Relaxed structures: amorphous SiO2/HfO2 with an oxide layer of 75% Nd and 25% Ac

Each slab has the added oxide between SiO2 below and HfO2 above. Learned potentials melted, quenched and relaxed it. DFT then relaxed only its middle, for up to 12 steps.

A slab (Ac2Hf24Nd6O108Si24), relaxed in r2SCAN:
164
Lattice="10.5 0 0 0 10.5 0 0 0 29" pbc="T T F"
O 4.412 6.795 5.041
O 7.144 5.593 5.143
O 6.762 8.245 5.181
O 9.366 8.758 5.189
O 7.743 0.365 5.375
O 1.712 7.989 5.372
O 9.973 4.476 5.624
O 1.966 5.513 5.577
Si 6.051 6.814 5.556
Si 2.872 6.86 5.762
Si 7.913 9.271 5.77
O 7.751 3.126 5.92
Si 8.308 4.665 5.946
Si 0.274 8.526 6.009
O 5.55 1.588 6.051
Si 7.18 1.645 6.25
Si 0.908 4.649 6.483
O 0.64 10.018 6.5
O 3.124 0.401 6.602
O 1.903 3.441 7.006
Si 4.538 0.977 7.169
O 5.881 6.712 7.168
O 10.245 7.582 7.209
O 8.402 5.485 7.343
O 3.268 7.054 7.34
O 7.734 9.245 7.419
Si 1.796 0.036 7.472
O 4.245 4.676 7.544
O 7.498 1.3 7.828
O 0.429 5.288 7.916
Si 4.544 6.226 7.926
Si 3.195 3.532 8.018
Si 9.655 6.299 7.994
O 5.365 10.351 8.019
O 4.045 2.17 8.127
O 1.057 1.199 8.366
Si 6.973 10.341 8.377
O 2.264 9.379 8.517
O 9.366 6.642 9.547
O 2.653 3.717 9.552
O 4.54 6.394 9.557
O 9.668 0.011 9.819
Si 0.531 0.888 9.885
O 7.124 10.044 9.94
Si 2.893 9.911 9.99
O 3.991 0.528 10.229
O 0.514 4.839 10.425
O 0.418 2.336 10.546
O 3.369 8.533 10.616
Si 1.478 3.584 10.703
Si 9.795 5.752 10.84
O 1.562 10.485 10.779
Si 3.871 7.074 10.872
Si 8.511 10.066 10.86
O 8.534 4.891 11.33
O 2.575 6.312 11.528
O 8.172 0.941 11.703
Nd 5.602 1.127 11.736
O 8.635 8.799 11.772
O 10.416 6.623 12.106
O 4.938 7.071 12.112
O 2.061 3.543 12.186
O 6.48 3.781 12.473
Si 1.474 6.818 12.656
O 4.863 9.736 12.668
Si 7.978 4.283 12.754
O 8.941 2.922 13.199
Ac 4.189 4.258 13.215
O 1.525 8.327 13.221
Si 8.476 1.31 13.278
Si 5.064 8.276 13.269
O 4.318 1.838 13.443
O 6.958 1.28 13.831
Nd 8.775 7.772 13.793
Nd 2.698 0.313 13.855
O 8.464 5.362 13.864
O 9.472 0.29 13.967
O 1.748 5.897 13.996
O 6.479 8.038 14.02
O 3.895 8.151 14.422
Nd 0.238 3.899 14.572
O 1.224 1.922 14.701
O 4.682 5.583 15.14
Hf 1.972 7.695 15.323
O 10.438 7.318 15.534
Hf 6.039 1.321 15.621
O 5.527 3.264 15.553
O 4.323 0.361 15.921
O 1.87 9.692 15.855
Nd 10.264 0.715 16.159
O 7.616 0.309 16.264
O 9.435 3.085 16.303
Si 4.88 4.51 16.341
Ac 5.503 7.592 16.318
O 7.887 7.956 16.709
O 2.865 6.928 16.866
O 3.433 4.224 17.023
Hf 9.508 7.142 17.331
O 5.93 5.234 17.39
Hf 3.043 0.188 17.51
O 1.519 1.478 17.656
O 6.605 2.205 17.76
O 0.776 5.636 17.848
O 10.262 9.171 17.788
Hf 8.389 3.272 17.992
O 8.667 5.364 18.119
O 5.488 9.283 18.122
Nd 7.809 9.985 18.321
O 9.374 1.383 18.415
Hf 2.753 5.41 18.473
O 2.826 9.106 18.771
O 4.005 1.14 18.912
O 4.25 6.713 19.122
Hf 0.584 2.063 19.371
Hf 5.922 5.448 19.445
O 9.702 7.393 19.411
Hf 5.517 2.193 19.495
O 4.438 4.08 19.466
Hf 0.842 8.8 19.456
O 9.63 3.527 19.581
Hf 10.336 5.41 19.586
Hf 4.722 8.569 19.698
O 1.603 3.977 19.793
O 6.989 3.77 19.933
O 1.224 0.251 20.035
O 6.695 0.481 20.039
O 1.68 7.012 19.98
O 6.531 7.377 19.976
O 0.342 2.032 21.599
O 5.589 2.034 21.623
O 0.341 5.531 21.599
O 5.588 5.533 21.622
O 0.341 9.032 21.599
O 5.588 9.032 21.623
O 2.87 2.026 21.808
O 8.116 2.035 21.806
O 2.869 5.528 21.805
O 8.115 5.532 21.807
O 2.87 9.028 21.808
O 8.113 9.033 21.809
Hf 1.756 0.277 22.087
Hf 7 0.284 22.104
Hf 1.756 3.777 22.084
Hf 7 3.783 22.105
Hf 1.755 7.278 22.084
Hf 7 7.282 22.104
Hf 4.336 2.026 23.206
Hf 9.593 2.032 23.186
Hf 4.335 5.527 23.204
Hf 9.593 5.531 23.186
Hf 4.336 9.027 23.206
Hf 9.592 9.031 23.186
O 0.383 0.282 23.554
O 3.187 0.277 23.627
O 5.631 0.281 23.578
O 8.444 0.285 23.621
O 0.386 3.779 23.555
O 3.188 3.777 23.622
O 5.631 3.781 23.58
O 8.446 3.784 23.622
O 0.385 7.282 23.553
O 3.188 7.276 23.622
O 5.631 7.278 23.579
O 8.446 7.282 23.621

A slab (Ac2Hf24Nd6O108Si24), relaxed in r2SCAN:
164
Lattice="10.5 0 0 0 10.5 0 0 0 30" pbc="T T F"
O 4.008 6.889 5.448
O 0.987 2.714 5.586
O 1.86 5.415 5.574
O 1.375 8.033 5.632
O 0.278 0.039 5.779
O 5.607 4.732 5.818
O 6.736 7.254 5.833
Si 2.464 6.873 6.045
O 9.162 8.438 5.986
Si 5.41 6.345 6.142
O 5.872 1.86 6.169
Si 0.933 4.253 6.208
O 9.908 4.815 6.313
Si 0.179 8.973 6.285
Si 1.073 1.298 6.438
O 6.916 9.828 6.432
Si 6.163 3.413 6.636
Si 7.649 8.38 6.624
O 2.594 0.757 6.659
O 7.766 3.491 6.654
Si 6.219 0.589 7.166
Si 8.824 4.387 7.454
O 1.383 4.031 7.737
O 5.21 6.527 7.741
O 2.664 7.051 7.665
O 4.829 0.07 7.862
O 0.377 8.959 7.884
O 0.527 1.597 7.968
Si 3.307 0.58 8.114
O 5.564 3.476 8.136
O 8.032 5.595 8.134
O 7.77 8.082 8.234
O 7.292 1.156 8.278
Si 3.836 6.4 8.592
O 3.392 2.081 8.736
Si 0.557 3.048 8.716
O 9.531 3.603 8.694
O 3.46 4.846 8.715
Si 4.21 3.451 9
O 2.446 10.055 9.076
Si 8.009 6.822 9.216
Si 0.79 9.661 9.257
O 9.92 0.097 9.582
Si 8.329 0.702 9.626
O 9.48 7.049 9.812
O 3.902 7.097 10.01
O 1.069 3.27 10.233
O 7.035 6.274 10.34
O 7.535 10.044 10.447
O 0.922 8.619 10.459
O 8.476 1.994 10.558
O 4.603 3.21 10.603
O 1.117 6.062 10.791
Si 0.073 7.338 10.954
Ac 7.431 4.06 11.062
O 5.449 8.774 11.175
Si 0.71 4.601 11.295
Si 4.435 7.55 11.478
O 5.646 1.001 11.573
O 9.675 4.381 11.641
Si 6.373 10.016 11.57
O 3.01 1.015 11.658
Si 4.315 1.96 11.736
Nd 0.555 1.915 12.324
O 4.943 6.243 12.29
O 9.982 7.466 12.429
O 3.235 8.21 12.355
O 1.661 4.151 12.517
O 0.651 10.178 12.616
O 4.362 2.811 13.144
O 6.898 9.768 13.083
Hf 2.545 9.928 13.153
Nd 3.495 5.043 13.489
O 9.585 2.441 13.887
O 2.161 1.351 14.011
Nd 9.972 8.956 14.091
O 1.7 8.918 14.732
O 4.32 10.18 14.661
O 8.444 0.295 14.9
Hf 6.428 10.336 14.928
Hf 3.671 1.769 15.11
Si 9.272 1.671 15.238
O 5.794 1.797 15.211
O 3.281 3.734 15.5
O 4.03 6.356 15.616
O 9.868 7.088 15.764
O 0.119 1.002 15.893
O 6.896 8.566 16.003
O 8.499 2.61 16.319
Nd 7.638 6.328 16.284
O 6.221 4.549 16.442
Ac 3.101 8.511 16.543
O 2.691 0.781 16.669
Hf 4.277 4.832 16.826
Hf 6.639 2.49 16.958
O 6.782 0.446 17.081
Si 1.143 0.913 17.119
Si 10.43 6.74 17.233
O 1.488 6.615 17.635
O 4.599 2.853 17.712
O 9.552 5.431 17.767
O 0.811 10.017 17.933
Hf 6.855 9.192 17.963
O 0.898 2.187 18.101
O 6.828 7.115 18.228
O 9.672 7.783 18.297
O 4.914 9.395 18.288
O 4.275 5.92 18.579
O 6.801 2.612 18.989
O 8.363 9.882 19.258
Hf 10.318 9.368 19.511
O 2.535 8.508 19.626
Hf 4.654 2.612 19.693
O 2.87 3.775 19.745
Hf 9.501 5.909 19.792
Hf 5.928 6.154 19.778
O 3.02 1.104 19.878
Hf 1.444 2.438 19.925
O 7.739 5.352 20
Nd 2.393 6.17 19.951
Hf 3.977 9.707 20.025
Nd 7.958 1.408 20.351
O 0.272 4.403 20.406
O 0.048 0.811 20.469
O 5.552 0.811 20.527
O 0.131 7.582 20.54
O 5.348 4.317 20.558
O 5.315 7.899 20.55
O 9.26 2.555 22.146
O 9.263 6.057 22.143
O 9.259 9.566 22.143
O 4.009 2.552 22.157
O 4.009 6.051 22.157
O 4.006 9.559 22.158
O 1.291 2.556 22.349
O 1.292 6.054 22.345
O 6.537 6.056 22.344
O 6.535 9.556 22.345
O 6.537 2.553 22.351
O 1.289 9.558 22.35
Hf 0.175 0.808 22.631
Hf 5.421 0.805 22.641
Hf 0.177 4.304 22.628
Hf 5.424 4.304 22.638
Hf 0.179 7.805 22.627
Hf 5.423 7.805 22.638
Hf 2.761 2.553 23.743
Hf 8.015 2.554 23.734
Hf 2.76 6.051 23.741
Hf 8.014 6.056 23.728
Hf 2.759 9.555 23.744
Hf 8.012 9.557 23.73
O 4.057 0.804 24.119
O 9.309 0.808 24.106
O 4.058 4.301 24.114
O 9.308 4.307 24.099
O 4.058 7.804 24.114
O 9.31 7.809 24.096
O 1.613 0.806 24.165
O 6.867 0.803 24.163
O 1.613 4.305 24.165
O 6.868 4.309 24.159
O 1.616 7.803 24.159
O 6.869 7.807 24.157

A slab (Ac2Hf24Nd6O108Si24), relaxed in r2SCAN:
164
Lattice="10.5 0 0 0 10.5 0 0 0 30" pbc="T T F"
O 7.545 0.778 5.407
O 10.329 0.141 5.523
O 1.851 8.677 5.635
O 4.796 1.503 5.751
O 2.276 0.732 5.901
O 6.737 3.185 5.919
O 2.401 5.958 5.853
Si 8.825 0.057 6.136
O 4.416 7.71 6.136
O 8.548 8.969 6.13
Si 6.364 1.635 6.164
Si 1.202 10.078 6.228
O 6.147 5.694 6.331
Si 2.773 7.508 6.288
O 2.776 3.269 6.411
Si 3.366 1.736 6.518
Si 2.027 4.667 6.821
O 0.393 4.509 6.867
Si 6.69 4.343 7.031
O 9.346 6.672 7.072
Si 5.548 6.995 7.092
Si 8.456 7.984 7.396
O 8.212 4.478 7.574
O 6.854 7.806 7.604
O 8.913 0.657 7.668
O 6.475 1.238 7.746
Si 9.656 5.201 7.683
O 0.888 9.844 7.819
O 2.497 7.604 7.888
O 3.584 1.217 8.033
O 5.593 3.934 8.174
O 2.55 5.073 8.309
O 4.798 6.534 8.453
Si 7.773 1.135 8.73
O 9.142 8.653 8.701
Si 3.217 6.475 8.799
Si 0.05 9.358 9.121
O 10.115 5.268 9.23
O 8.405 2.494 9.342
Si 3.981 0.95 9.596
Si 5.432 3.488 9.784
O 5.339 1.878 9.914
O 7.557 0.106 9.982
O 0.895 8.341 9.987
O 4.31 9.962 10.01
O 10.136 0.093 10.16
O 2.891 6.722 10.357
O 2.836 1.722 10.471
O 4.074 4.06 10.45
O 1.369 3.861 10.702
Si 0.132 4.859 10.677
Si 8.205 3.11 10.827
O 6.748 3.82 10.758
Si 8.813 0.212 11.105
Si 1.582 7.381 11.052
Si 2.826 3.197 11.171
O 9.347 4.119 11.386
O 0.459 6.249 11.448
Nd 5.979 9.053 11.399
O 8.437 1.744 11.77
O 7.051 7.299 11.967
O 8.626 9.644 12.22
O 1.963 8.167 12.364
O 2.825 3.169 12.746
O 4.429 8.399 13.281
Nd 8.621 7.559 13.428
Si 2.829 8.764 13.591
O 6.243 10.064 13.576
O 2.518 10.261 13.908
Ac 0.59 3.05 13.98
Nd 6.997 1.742 14.118
O 3.737 5.45 14.105
O 0.896 5.654 14.204
Si 5.498 8.95 14.479
O 8.803 3.116 14.566
O 4.774 1.877 14.727
Si 2.378 6.075 14.674
O 2.451 7.746 14.846
O 6.443 3.902 14.919
O 6.654 7.93 15.024
Hf 4.459 3.789 15.077
O 9.891 8.713 15.199
O 8.564 6.185 15.398
O 2.38 3.168 15.517
O 0.496 1.044 15.685
O 4.55 9.295 15.717
Ac 3.014 0.747 16.015
O 7.989 0.734 16.015
Hf 8.199 4.281 16.065
O 2.417 5.843 16.314
O 10.418 4.211 16.463
Hf 9.846 10.19 16.456
Nd 10.489 6.795 16.591
Hf 7.258 7.259 16.89
O 6.439 5.395 17.017
O 4.223 3.652 17.086
Hf 1.718 4.042 17.218
Nd 3.633 7.739 17.291
Si 7.549 1.293 17.505
O 7.537 2.931 17.578
O 8.73 8.521 17.637
O 0.966 9.446 17.679
O 6.027 0.855 17.831
O 8.718 5.807 17.919
O 5.769 8.015 17.933
O 3.586 10.004 18.347
O 8.669 0.503 18.404
Hf 5.516 4.317 18.448
O 1.258 5.683 18.361
O 1.823 2.64 18.702
O 4.41 5.872 18.705
Hf 5.005 0.502 19.455
Hf 1.726 9.65 19.518
O 4.615 2.523 19.581
Hf 8.686 9.25 19.626
O 2.644 7.89 19.688
O 10.179 7.489 19.827
Hf 8.633 5.892 19.862
O 7.593 7.583 19.935
Hf 1.333 6.314 20.14
O 6.708 5.096 20.221
Nd 5.405 7.287 20.183
Hf 2.75 2.747 20.354
O 6.595 10.07 20.355
O 10.395 10.088 20.407
O 3.056 0.511 20.526
O 2.889 4.762 20.555
O 10.289 4.979 20.579
O 8.468 3.488 22.149
O 1.458 8.738 22.146
O 4.967 8.736 22.146
O 8.477 8.738 22.146
O 1.465 3.487 22.154
O 4.966 3.486 22.151
O 1.465 0.765 22.34
O 4.966 0.762 22.342
O 8.468 0.765 22.337
O 1.463 6.012 22.342
O 4.965 6.011 22.343
O 8.465 6.014 22.338
Hf 3.212 4.897 22.636
Hf 6.716 4.898 22.633
Hf 10.213 4.896 22.634
Hf 6.719 10.149 22.628
Hf 10.216 10.146 22.631
Hf 3.213 10.151 22.629
Hf 1.465 2.231 23.736
Hf 4.966 2.233 23.733
Hf 8.468 2.232 23.731
Hf 1.462 7.485 23.73
Hf 4.965 7.484 23.73
Hf 8.467 7.484 23.729
O 3.216 3.526 24.109
O 6.717 3.526 24.104
O 10.211 3.524 24.107
O 3.212 8.777 24.098
O 6.718 8.776 24.098
O 10.216 8.775 24.109
O 3.215 1.085 24.157
O 6.717 1.084 24.156
O 10.216 1.081 24.159
O 3.214 6.337 24.158
O 6.716 6.336 24.156
O 10.213 6.332 24.158

A slab (Ac2Hf24Nd6O108Si24), relaxed in r2SCAN:
164
Lattice="10.5 0 0 0 10.5 0 0 0 29" pbc="T T F"
O 3.939 5.173 5.038
O 6.318 6.711 5.015
O 8.316 8.392 5.194
O 9.181 1.003 5.335
O 1.421 1.264 5.269
O 1.202 4.577 5.333
O 3.978 0.631 5.47
O 8.992 4.563 5.531
O 10.44 6.802 5.541
O 5.67 9.144 5.502
O 0.269 9.429 5.47
O 6.534 1.057 5.694
Si 5.37 5.598 5.707
Si 6.825 8.054 5.776
Si 0.126 0.5 5.852
O 6.305 4.277 5.863
Si 2.709 4.539 5.926
Si 9.786 8.22 5.9
Si 10.389 5.257 6.014
Si 5.329 0.082 6.144
Si 2.78 1.459 6.138
O 3.137 3.019 6.223
Si 7.97 1.132 6.417
Si 7.769 4.099 6.521
O 8.038 2.604 7.052
O 4.993 6.322 7.107
O 2.613 5.385 7.31
O 7.034 8.044 7.405
O 0.086 0.824 7.465
O 9.595 8.329 7.515
O 8.042 10.459 7.528
O 2.591 0.856 7.639
O 10.423 5.112 7.649
O 5.168 0.045 7.767
O 7.86 4.992 7.871
Si 8.206 8.943 8.094
Si 3.793 6.082 8.15
Si 1.27 0.757 8.566
Si 9.235 4.966 8.741
O 3.233 7.428 8.801
Si 4.795 0.092 9.289
O 4.226 4.993 9.261
O 9.462 3.596 9.521
O 1.376 9.973 9.461
O 1.098 2.06 9.557
O 9.282 6.258 9.721
O 8.182 8.692 9.7
O 5.187 1.323 10.148
O 4.338 9.315 10.051
Si 3.458 7.95 10.314
Si 0.183 3.072 10.486
Si 8.842 7.491 10.682
Si 4.601 5.192 10.812
O 6.127 4.77 11.011
O 4.428 6.829 11.064
O 0.89 4.287 11.22
O 2.184 8.126 11.216
O 9.847 2.045 11.517
O 7.183 1.993 11.633
O 9.969 8.129 11.621
Nd 0.847 10.147 11.623
O 7.669 6.813 11.652
Si 5.72 1.329 11.813
O 3.49 4.456 11.759
Si 7.209 5.274 12.131
O 8.442 4.232 12.16
O 2.195 1.703 12.307
Si 8.505 2.596 12.332
O 5.779 10.342 12.313
O 4.696 2.389 12.477
Nd 1.674 6.123 12.475
Si 3.169 2.968 12.599
O 6.454 5.469 13.513
Ac 5.972 8.162 13.473
O 1.802 9.692 13.634
O 3.438 7.541 13.661
O 8.624 2.166 13.847
O 2.595 3.573 14.001
Si 2.945 8.849 14.461
O 0.874 6.095 14.562
O 4.274 9.77 14.835
Nd 1.843 1.263 14.943
O 5.508 2.203 15.098
O 7.825 8.677 15.13
O 10.296 0.348 15.393
Nd 5.828 4.448 15.543
O 5.685 7.021 15.584
Nd 10.244 8.394 15.578
O 0.458 3.011 15.723
Hf 1.611 4.684 15.744
Hf 9.076 2.011 15.779
O 2.128 8.507 15.835
O 3.513 5.01 16.116
Hf 5.386 0.691 16.197
O 8.002 3.688 16.301
O 7.609 0.671 16.629
O 3.334 0.995 16.738
O 8.894 6.763 16.7
Hf 7.176 7.712 16.727
Ac 3.76 7.267 17.168
O 5.394 9.236 17.528
O 0.897 5.378 17.58
O 6.332 5.886 17.774
O 10.264 9.225 17.757
O 5.401 1.915 17.886
O 9.642 1.884 17.943
Nd 8.897 4.857 17.994
Hf 8.726 10.497 18.221
O 7.705 8.677 18.524
Hf 3.443 1.489 18.655
O 2.12 2.927 18.761
O 3.476 5.496 19.011
O 2.17 7.672 19.023
O 1.922 0.313 19.238
Hf 0.498 2.057 19.448
O 7.237 4.011 19.429
Hf 1.495 5.762 19.446
Hf 5.463 5.385 19.482
Hf 0.797 8.997 19.459
Hf 6.011 9.256 19.458
O 7.312 0.459 19.585
Hf 6.392 2.267 19.587
O 10.298 3.913 19.911
O 5.173 7.401 19.913
O 9.971 0.216 19.978
O 4.734 0.371 19.956
O 4.759 3.477 20.007
O 10.358 7.186 19.963
O 0.832 2.028 21.612
O 6.083 2.029 21.614
O 0.833 5.537 21.61
O 6.083 5.534 21.613
O 0.834 9.035 21.611
O 6.083 9.034 21.613
O 3.555 2.038 21.807
O 8.805 2.039 21.807
O 3.556 5.537 21.808
O 8.804 5.538 21.806
O 3.555 9.037 21.806
O 8.807 9.036 21.807
Hf 4.671 0.287 22.096
Hf 9.921 0.288 22.095
Hf 4.67 3.788 22.1
Hf 9.918 3.789 22.096
Hf 4.67 7.289 22.097
Hf 9.921 7.287 22.095
Hf 2.085 2.034 23.196
Hf 7.335 2.035 23.198
Hf 2.084 5.536 23.196
Hf 7.335 5.536 23.198
Hf 2.085 9.036 23.196
Hf 7.337 9.036 23.197
O 0.791 0.287 23.568
O 3.232 0.287 23.62
O 6.043 0.288 23.569
O 8.483 0.286 23.62
O 0.792 3.789 23.566
O 3.232 3.786 23.624
O 6.042 3.786 23.571
O 8.483 3.788 23.623
O 0.791 7.289 23.568
O 3.232 7.286 23.621
O 6.042 7.29 23.57
O 8.484 7.285 23.622

A slab (Ac2Hf24Nd6O108Si24), relaxed in r2SCAN:
164
Lattice="10.5 0 0 0 10.5 0 0 0 30" pbc="T T F"
O 1.486 5.811 5.377
O 2.027 2.975 5.633
O 1.448 0.438 5.67
O 0.643 8.482 5.733
O 3.98 1.221 6.048
O 9.312 0.175 6.051
O 10.128 4.132 6.129
Si 1.259 4.335 6.09
O 6.756 0.891 6.213
Si 1.515 7.2 6.286
O 5.111 9.277 6.294
Si 0.287 9.986 6.292
Si 2.407 1.551 6.366
O 3.102 7.544 6.499
Si 5.26 0.381 6.619
Si 8.188 0.898 7.025
Si 4.492 8.036 7.177
O 7.865 5.227 7.306
O 8.543 2.497 7.352
Si 9.067 4.085 7.385
O 5.612 6.841 7.373
O 1.867 4.511 7.593
O 0.76 6.857 7.692
O 0.387 9.993 7.916
O 2.063 1.444 7.997
O 5.217 0.581 8.219
Si 6.961 6.324 8.172
O 8.077 10.421 8.371
Si 0.943 5.465 8.513
O 10.018 4.666 8.636
O 7.754 7.709 8.604
O 4.125 8.691 8.634
Si 0.948 0.635 8.917
O 10.344 1.775 9.323
Si 7.735 9.162 9.343
Si 4.861 9.972 9.327
O 6.706 5.547 9.565
O 1.704 5.57 9.918
O 6.25 9.419 9.963
O 1.408 10.296 10.173
O 8.502 3.698 10.326
Si 9.436 2.398 10.533
O 3.943 10.338 10.624
O 8.687 9.198 10.688
Si 7.409 4.798 10.82
O 8.339 1.272 10.917
O 3.662 3.715 10.87
Si 2.779 5.122 11.119
O 3.799 6.332 11.338
Si 2.483 10.187 11.372
O 6.234 4.115 11.648
O 10.462 2.548 11.775
O 8.14 5.872 11.814
Si 8.636 10.437 11.758
Si 4.841 3.328 11.943
O 5.376 1.756 12.005
O 2.337 8.828 12.191
O 2.097 0.966 12.328
O 1.754 4.908 12.366
O 10.046 0.084 12.57
Si 0.572 1.387 12.752
Nd 4.421 7.879 12.824
O 7.404 10.375 12.819
Nd 0.782 6.921 13.09
Si 6.058 0.843 13.181
O 4.34 3.797 13.391
Si 7.838 6.288 13.381
O 6.491 7.182 13.576
O 5.072 10.19 13.717
O 9.009 7.3 13.916
O 3.008 6.559 14.143
O 0.624 1.969 14.234
O 6.513 1.77 14.432
O 7.793 4.997 14.35
Nd 2.11 3.937 14.556
O 0.456 5.519 14.763
O 1.395 8.307 15.068
Nd 5.847 3.816 15.164
Nd 7.401 8.745 15.225
Si 2.84 7.49 15.463
O 4.062 8.523 15.473
O 9.578 9.635 15.683
O 3.885 2.868 15.882
Ac 4.245 0.457 16.054
Ac 9.451 1.621 16.164
Nd 9.288 5.496 16.228
Si 0.465 9.012 16.234
O 0.551 3.427 16.535
O 7.354 7.035 16.733
O 7.634 3.459 16.778
O 2.602 6.612 16.765
O 1.408 10.251 16.777
O 6.648 10.374 16.752
O 0.205 7.888 17.379
Hf 1.323 3.434 18.343
O 0.127 5.29 18.281
O 0.328 1.559 18.396
O 8.313 1.532 18.475
O 2.822 1.874 18.493
Hf 1.629 6.823 18.523
O 8.302 8.824 18.539
O 4.617 10.433 18.617
Hf 7.144 3.301 18.748
O 2.61 5 18.718
O 7.965 5.251 18.744
Hf 7.039 7.13 18.718
O 2.536 8.678 18.7
Hf 1.812 0.105 18.759
Hf 6.823 10.417 18.755
O 5.264 3.842 19.08
O 5.109 6.682 19.106
O 6.173 1.632 19.689
O 6.133 8.787 19.762
Hf 4.227 1.743 19.992
Hf 4.072 5.152 20.023
Hf 9.567 5.246 20.044
Hf 4.16 8.648 19.97
Hf 9.598 1.602 20.057
O 0.198 3.457 20.062
O 0.215 7.044 20.1
Hf 9.51 8.69 20.125
O 0.314 10.252 20.071
O 8.249 3.385 20.502
O 3.011 6.938 20.535
O 8.197 6.985 20.539
O 3.098 0.002 20.562
O 3.161 3.373 20.646
O 8.277 10.464 20.576
O 4.214 1.684 22.204
O 9.461 1.694 22.192
O 4.218 5.187 22.201
O 9.463 5.191 22.195
O 4.218 8.679 22.207
O 9.465 8.688 22.196
O 1.687 1.679 22.388
O 6.933 1.694 22.395
O 1.688 5.179 22.389
O 6.936 5.196 22.4
O 1.692 8.678 22.395
O 6.936 8.691 22.399
Hf 2.804 3.431 22.681
Hf 8.049 3.444 22.68
Hf 2.806 6.927 22.684
Hf 8.051 6.943 22.684
Hf 2.804 10.43 22.686
Hf 8.049 10.443 22.679
Hf 0.214 1.682 23.776
Hf 5.465 1.689 23.789
Hf 0.215 5.18 23.779
Hf 5.465 5.189 23.791
Hf 0.216 8.68 23.78
Hf 5.467 8.687 23.793
O 9.418 10.443 24.15
O 1.363 3.428 24.202
O 4.171 3.439 24.158
O 6.614 3.441 24.211
O 9.421 3.439 24.152
O 1.36 6.927 24.203
O 4.168 6.931 24.166
O 6.613 6.943 24.217
O 9.419 6.938 24.157
O 1.359 10.429 24.203
O 4.168 10.436 24.165
O 6.611 10.441 24.208

A slab (Ac2Hf24Nd6O108Si24), relaxed in r2SCAN:
164
Lattice="10.5 0 0 0 10.5 0 0 0 30" pbc="T T F"
O 3.78 10.468 5.406
O 1.109 0.936 5.484
O 9.047 0.356 5.695
O 6.567 9.819 5.665
O 8.426 7.992 5.823
Si 2.573 0.771 6.165
Si 8.095 9.594 6.197
Si 10.237 1.318 6.319
O 10.096 2.97 6.33
O 6.473 6.124 6.322
Si 5.128 10.182 6.33
O 3.135 2.263 6.504
O 8.878 5.301 6.569
Si 7.968 6.648 6.679
O 5.051 3.951 6.849
O 5.435 1.147 7.012
O 4.681 8.892 7.215
Si 4.541 2.48 7.3
Si 9.962 4.317 7.292
Si 5.628 5.337 7.472
O 0.673 5.413 7.571
O 2.347 10.496 7.601
O 8.275 9.634 7.809
O 10.433 0.871 7.874
O 2.32 7.533 7.99
O 4.578 6.407 8.08
O 7.896 7.128 8.248
Si 3.906 7.888 8.229
Si 0.96 6.769 8.465
O 10.276 7.886 8.453
Si 1.273 0.52 8.705
O 9.624 3.639 8.739
O 6.603 4.826 8.671
Si 8.754 8.41 8.761
O 4.354 2.448 8.906
O 1.691 1.67 9.718
O 1.009 9.704 9.663
O 4.349 8.279 9.792
O 1.225 6.149 9.951
O 8.463 1.65 10.105
Si 9.028 3.2 10.179
Si 6.536 4.94 10.239
O 8.412 9.242 10.151
Si 4.12 3.132 10.333
O 2.839 4.104 10.295
O 6.173 6.458 10.569
O 7.992 4.425 10.682
O 5.43 3.945 10.81
Si 8.52 0.208 10.916
Si 2.254 5.456 11.015
Si 4.833 7.286 11.013
Si 0.604 9.373 11.186
O 3.549 6.372 11.326
O 10.016 3.428 11.397
O 0.054 7.942 11.498
O 10.009 0.108 11.607
O 3.963 2.194 11.684
O 7.378 0.36 12.059
Ac 1.335 2.154 12.062
O 1.884 9.777 12.142
Nd 9.736 5.939 12.17
O 1.456 5.043 12.32
O 5.405 7.741 12.48
O 8.09 7.73 12.91
O 7.027 5.392 13.166
Si 4.348 2.436 13.291
Si 6.705 7.072 13.32
Si 6.945 0.98 13.501
O 7.498 2.556 13.55
O 5.295 1.151 13.655
O 5.186 3.791 13.67
Si 1.784 9.731 13.784
Si 6.802 3.983 14.02
O 2.983 2.621 14.055
O 1.242 0.696 14.186
O 9.75 5.972 14.356
O 0.762 8.636 14.392
O 3.185 9.323 14.494
O 7.248 10.399 14.651
O 6.26 7.353 14.859
Nd 9.05 8.628 14.944
Nd 5.181 9.387 15.536
O 6.928 4.197 15.592
Nd 4.422 5.435 15.616
O 2.186 6.131 15.599
Hf 0.353 5.586 15.889
O 0.009 3.632 16.052
Ac 1.794 1.971 16.195
O 9.767 10.394 16.298
Nd 1.922 8.393 16.492
O 10.111 7.356 16.604
O 4.163 7.493 16.684
O 3.696 3.718 16.841
O 3.476 0.008 16.933
Nd 8.535 3.529 17.302
O 7.76 1.493 17.963
Hf 9.316 0.112 18.148
O 0.156 1.729 18.249
O 0.473 5.57 18.18
O 8.261 5.667 18.214
O 5.591 5.413 18.256
O 8.292 8.787 18.258
O 5.634 9.037 18.35
O 0.421 9.022 18.393
O 5.079 1.907 18.646
Hf 9.539 7.173 18.627
Hf 4.532 7.197 18.657
Hf 4.227 0.038 18.802
Hf 4.255 3.842 18.757
O 3.097 8.575 19.042
O 3.23 5.75 19.275
O 2.427 3.341 19.397
O 7.863 3.553 19.669
O 2.551 0.465 19.793
Hf 6.833 1.817 19.846
Hf 1.393 5.23 19.883
Hf 7.024 5.398 19.886
Hf 1.083 1.945 19.988
Hf 7.034 8.928 19.961
Hf 1.462 9.139 20.041
O 8.021 0.169 20.084
O 8.16 7.164 20.245
O 0.489 7.163 20.325
O 5.465 3.799 20.449
O 5.599 7.197 20.384
O 0.136 0.149 20.483
O 5.494 0.071 20.469
O 0.169 3.704 20.497
O 1.439 1.921 22.097
O 6.692 1.922 22.102
O 1.442 5.417 22.095
O 6.691 5.423 22.103
O 1.441 8.918 22.097
O 6.694 8.918 22.101
O 4.166 1.924 22.299
O 9.412 1.922 22.29
O 4.164 5.425 22.297
O 9.414 5.425 22.29
O 4.164 8.926 22.299
O 9.416 8.922 22.291
Hf 0.029 0.174 22.579
Hf 5.28 0.174 22.59
Hf 0.028 3.673 22.577
Hf 5.28 3.676 22.587
Hf 0.03 7.173 22.578
Hf 5.278 7.176 22.589
Hf 2.693 1.923 23.683
Hf 7.946 1.921 23.685
Hf 2.692 5.421 23.683
Hf 7.947 5.423 23.684
Hf 2.691 8.922 23.684
Hf 7.948 8.92 23.685
O 1.4 0.173 24.052
O 3.839 0.174 24.114
O 6.654 0.172 24.059
O 9.095 0.172 24.106
O 1.399 3.674 24.051
O 3.84 3.673 24.111
O 6.652 3.676 24.06
O 9.093 3.673 24.103
O 1.398 7.173 24.052
O 3.838 7.173 24.112
O 6.652 7.178 24.059
O 9.095 7.171 24.108
